Relaxed point defects in Al2GeMgP4 (I-4)

Each is one defect in a periodic cell, named by the atoms that it adds and removes. Nearby atoms may have rearranged, and its site needn't be the most stable one. Unless it was free, the lattice is the bulk crystal's, which may come from another functional.

Al in place of one Ge atom (Al33Ge15Mg16P64, charge -1), relaxed in r2SCAN:
128
Lattice="11.0575 11.0575 0 -11.0575 11.0575 0 0 11.0575 11.1238" pbc="T T T"
Ge -2.763 2.765 0.003
Al 5.526 5.526 0.001
Al -5.539 11.052 0.009
Al 5.536 11.059 0.009
Ge -8.304 13.813 0.011
Al 5.527 16.586 0.001
Ge -2.754 19.348 0.011
Ge 2.763 19.343 0.006
Al -0.002 22.115 0.021
P -1.342 4.088 1.331
P -4.19 6.985 1.347
P 1.344 6.985 1.34
P -1.347 9.602 1.341
P 4.184 9.596 1.345
P -4.193 12.515 1.345
P 1.337 12.51 1.341
P 6.873 12.512 1.349
P -6.876 15.126 1.348
P -1.353 15.124 1.34
P 4.18 15.13 1.349
P -4.191 18.042 1.346
P 1.333 18.028 1.334
P -6.882 9.602 1.351
P -9.724 12.518 1.366
P -1.344 20.651 1.365
Mg -2.765 5.532 2.781
Mg 2.76 5.534 2.783
Al 0 8.293 2.775
Mg -2.767 11.063 2.777
Mg 2.766 11.065 2.776
Al -5.532 13.818 2.787
Al 0.001 13.825 2.776
Al 5.534 13.826 2.782
Al 11.024 13.83 2.794
Mg -2.763 16.592 2.781
Mg 2.765 16.6 2.783
Al 0.032 19.348 2.796
Al -5.525 19.356 2.786
Al 5.525 19.352 2.783
Mg -2.743 22.149 2.805
Mg 2.74 22.092 2.808
P -1.304 6.953 4.218
P -4.216 9.637 4.215
P 1.312 9.636 4.212
P -6.838 12.476 4.216
P -1.306 12.479 4.217
P 4.222 12.479 4.216
P -9.745 15.169 4.214
P -4.22 15.167 4.212
P 1.312 15.164 4.214
P 6.834 15.172 4.218
P -6.834 18.007 4.215
P -1.308 18.001 4.214
P 4.229 18.005 4.225
P -4.214 20.696 4.212
P 1.313 20.665 4.222
P -1.311 23.565 4.22
Al 8.298 13.813 5.539
Al 2.754 19.36 5.542
Ge -0.001 11.052 5.562
Al -2.77 13.825 5.563
Al 2.766 13.823 5.563
Ge -5.53 16.583 5.567
Ge 0 16.589 5.561
Ge 5.528 16.582 5.557
Al -8.293 19.347 5.564
Al 8.288 19.347 5.564
Al -2.756 19.359 5.583
Ge -5.523 22.112 5.562
Al 0 22.115 5.562
Ge 5.522 22.11 5.563
Al 2.755 24.872 5.586
Ge 0 27.634 5.563
P -1.426 9.749 6.912
P -4.11 12.362 6.911
P 1.417 12.363 6.911
P -6.949 15.285 6.904
P -1.425 15.278 6.908
P 4.106 15.278 6.911
P -9.641 17.893 6.911
P -4.116 17.888 6.902
P 1.416 17.895 6.912
P 6.945 17.889 6.912
P -6.955 20.807 6.908
P -1.45 20.801 6.9
P 4.109 20.804 6.911
P -4.114 23.422 6.91
P 1.449 23.425 6.904
P -1.423 26.329 6.909
Mg 0.001 8.299 8.349
Mg -5.534 13.83 8.342
Mg 0 13.831 8.346
Mg 5.531 13.825 8.341
Al -8.29 16.585 8.345
Al -2.764 16.594 8.341
Al 2.762 16.59 8.339
Mg -5.522 19.359 8.342
Mg -0.027 19.382 8.316
Mg 5.529 19.359 8.341
Al -2.765 22.082 8.328
Al 2.771 22.148 8.33
Mg 0.031 24.864 8.317
Al -2.758 27.64 8.338
Al -8.29 22.116 8.35
Al 8.293 22.117 8.351
P -1.449 12.401 9.781
P -4.07 15.245 9.777
P 1.462 15.246 9.781
P -6.98 17.933 9.775
P -1.45 17.937 9.771
P 4.075 17.929 9.776
P -9.601 20.774 9.786
P -4.083 20.779 9.793
P 1.466 20.777 9.762
P 6.991 20.765 9.787
P -6.983 23.464 9.783
P -1.455 23.454 9.757
P 4.092 23.453 9.79
P -4.068 26.301 9.779
P 1.458 26.296 9.778
P -1.455 28.983 9.777
Al -0.005 16.595 11.114
Ge -2.769 19.348 11.118
Ge 2.761 19.356 11.114
Al -0.001 22.114 11.105
Ge -2.762 24.862 11.113
Ge 2.768 24.873 11.121
Al 0.002 27.635 11.118

Mg in place of one Al atom (Al31Ge16Mg17P64, charge -1), relaxed in r2SCAN:
128
Lattice="11.0575 11.0575 0 -11.0575 11.0575 0 0 11.0575 11.1238" pbc="T T T"
Mg -0.002 0.005 -0.001
Ge -2.764 8.292 -0.001
Ge 2.769 8.291 0
Al -5.538 11.063 0.003
Al 0 11.059 0
Al 5.536 11.059 0.001
Ge -8.27 13.845 0.037
Ge -2.766 13.821 -0.001
Ge 2.767 13.823 -0.001
Al 5.529 16.59 0.011
Ge -2.786 19.324 0.035
P -1.354 4.074 1.334
P 1.341 6.989 1.346
P -6.871 9.589 1.338
P -1.344 9.602 1.349
P 4.18 9.605 1.35
P 1.34 12.517 1.347
P 6.867 12.53 1.334
P -1.345 15.13 1.346
P -6.839 15.163 1.345
P -4.222 18.014 1.344
P 1.351 18.044 1.332
P -4.182 6.987 1.353
P -4.183 12.513 1.35
P -9.643 12.595 1.395
P 4.176 15.133 1.354
P -1.419 20.579 1.394
Al 0.028 2.792 2.769
Mg -2.751 5.537 2.778
Mg 2.774 5.541 2.782
Al -5.526 8.301 2.777
Al 0.005 8.298 2.788
Al 5.532 8.295 2.781
Mg -8.289 11.069 2.763
Mg -2.761 11.065 2.789
Mg 2.766 11.07 2.788
Mg 8.296 11.067 2.756
Al -5.523 13.833 2.781
Al 0.002 13.828 2.788
Al 5.531 13.823 2.775
Mg -2.767 16.598 2.781
Mg 2.753 16.598 2.779
Al -0.021 19.334 2.765
P -1.308 6.96 4.226
P -4.219 9.638 4.218
P 1.31 9.645 4.224
P -6.834 12.475 4.206
P -1.301 12.48 4.227
P 4.23 12.485 4.22
P -9.753 15.193 4.223
P -4.209 15.163 4.225
P 1.317 15.162 4.225
P 6.842 15.17 4.206
P -6.837 18.02 4.228
P -1.292 17.991 4.223
P 4.226 18.008 4.212
P -4.208 20.707 4.199
P 1.307 20.69 4.19
P -1.295 23.546 4.193
Al -8.3 13.824 5.544
Al 8.303 13.822 5.547
Al -2.756 19.357 5.541
Al 2.754 19.353 5.547
Ge 0.003 22.114 5.536
Al -2.764 8.305 5.576
Ge -5.537 11.061 5.553
Ge 0.001 11.057 5.584
Al -2.763 13.819 5.582
Al 2.764 13.813 5.574
Ge -11.051 16.595 5.569
Ge -5.525 16.589 5.562
Ge -0.005 16.577 5.569
Ge 5.53 16.583 5.559
Al -8.296 19.36 5.582
Ge -5.518 22.106 5.551
P -1.431 9.759 6.929
P -4.135 12.359 6.9
P 1.424 12.361 6.93
P -6.96 15.278 6.897
P -1.416 15.28 6.919
P 4.107 15.281 6.91
P -9.648 17.898 6.921
P -4.1 17.904 6.897
P 1.422 17.891 6.904
P 6.944 17.892 6.91
P -6.931 20.819 6.899
P -1.42 20.815 6.897
P 4.099 20.805 6.896
P -4.103 23.425 6.895
P 1.416 23.42 6.898
P -1.427 26.341 6.902
Mg -5.527 13.843 8.342
Mg 5.526 13.816 8.339
Al -8.287 16.591 8.344
Al -2.764 16.596 8.343
Al 2.765 16.591 8.347
Mg -5.528 19.355 8.341
Mg 0.004 19.362 8.332
Mg 5.534 19.371 8.34
Al -2.763 22.118 8.336
Al 2.769 22.121 8.336
Mg -0.001 24.888 8.333
Al -2.761 27.645 8.346
Mg 0 13.834 8.362
Al -8.271 22.095 8.354
Al 8.271 22.143 8.352
Mg 0.001 30.416 8.363
P -1.533 12.477 9.722
P -9.519 20.702 9.729
P 1.474 15.249 9.788
P -4.096 15.284 9.78
P -6.949 17.9 9.776
P -1.446 17.94 9.773
P 4.08 17.94 9.766
P -4.07 20.777 9.78
P 1.462 20.776 9.776
P 6.989 20.765 9.789
P -6.982 23.471 9.786
P -1.452 23.461 9.774
P 4.078 23.462 9.773
P -4.073 26.293 9.768
P 1.458 26.298 9.774
P -1.466 28.985 9.783
Ge -2.787 13.843 11.084
Al 0 16.582 11.122
Al 5.529 16.588 11.112
Ge -8.266 19.328 11.085
Al 0 27.652 11.121
